Relaxed crystal structures

CrNbF6 (I4/mmm), relaxed in r2SCAN:
{"group": "I4/mmm", "cell": {"a": 5.646, "c": 8.59}, "sites": [["Cr", "2a", 0, 0, 0], ["Nb", "2b", 0, 0, 0.5], ["F", "4e", 0, 0, 0.2774], ["F", "8h", 0.2466, 0.2466, 0]]}

NiCrF6 (Fm-3m), relaxed in r2SCAN:
{"group": "Fm-3m", "cell": {"a": 7.587}, "sites": [["Ni", "4a", 0, 0, 0], ["Cr", "4b", 0.5, 0.5, 0.5], ["F", "24e", 0.2593, 0, 0]]}

CrWF6 (Fm-3m), relaxed in r2SCAN:
{"group": "Fm-3m", "cell": {"a": 7.887}, "sites": [["W", "4a", 0, 0, 0], ["Cr", "4b", 0.5, 0.5, 0.5], ["F", "24e", 0.2585, 0, 0]]}

K2NaCrF6 (Fm-3m), relaxed in r2SCAN:
{"group": "Fm-3m", "cell": {"a": 8.233}, "sites": [["Na", "4a", 0, 0, 0], ["Cr", "4b", 0.5, 0.5, 0.5], ["K", "8c", 0.25, 0.25, 0.25], ["F", "24e", 0.2683, 0, 0]]}

K2CrVF6 (Fm-3m), relaxed in r2SCAN:
{"group": "Fm-3m", "cell": {"a": 8.279}, "sites": [["V", "4a", 0, 0, 0], ["Cr", "4b", 0.5, 0.5, 0.5], ["K", "8c", 0.25, 0.25, 0.25], ["F", "24e", 0.2491, 0, 0]]}

CrMoF6 (R-3), relaxed in r2SCAN:
{"group": "R-3", "cell": {"a": 5.072, "c": 13.823}, "sites": [["Cr", "3a", 0, 0, 0], ["Mo", "3b", 0, 0, 0.5], ["F", "18f", 0.0281, 0.3193, 0.0802]]}

CrF2 (I4/mmm), relaxed in r2SCAN:
{"group": "I4/mmm", "cell": {"a": 12.601, "c": 17.726}, "sites": [["Cr", "4e", 0, 0, 0.1096], ["Cr", "8h", 0.1187, 0.1187, 0], ["F", "8i", 0.2173, 0, 0], ["F", "16m", 0.1082, 0.1082, 0.1091]]}
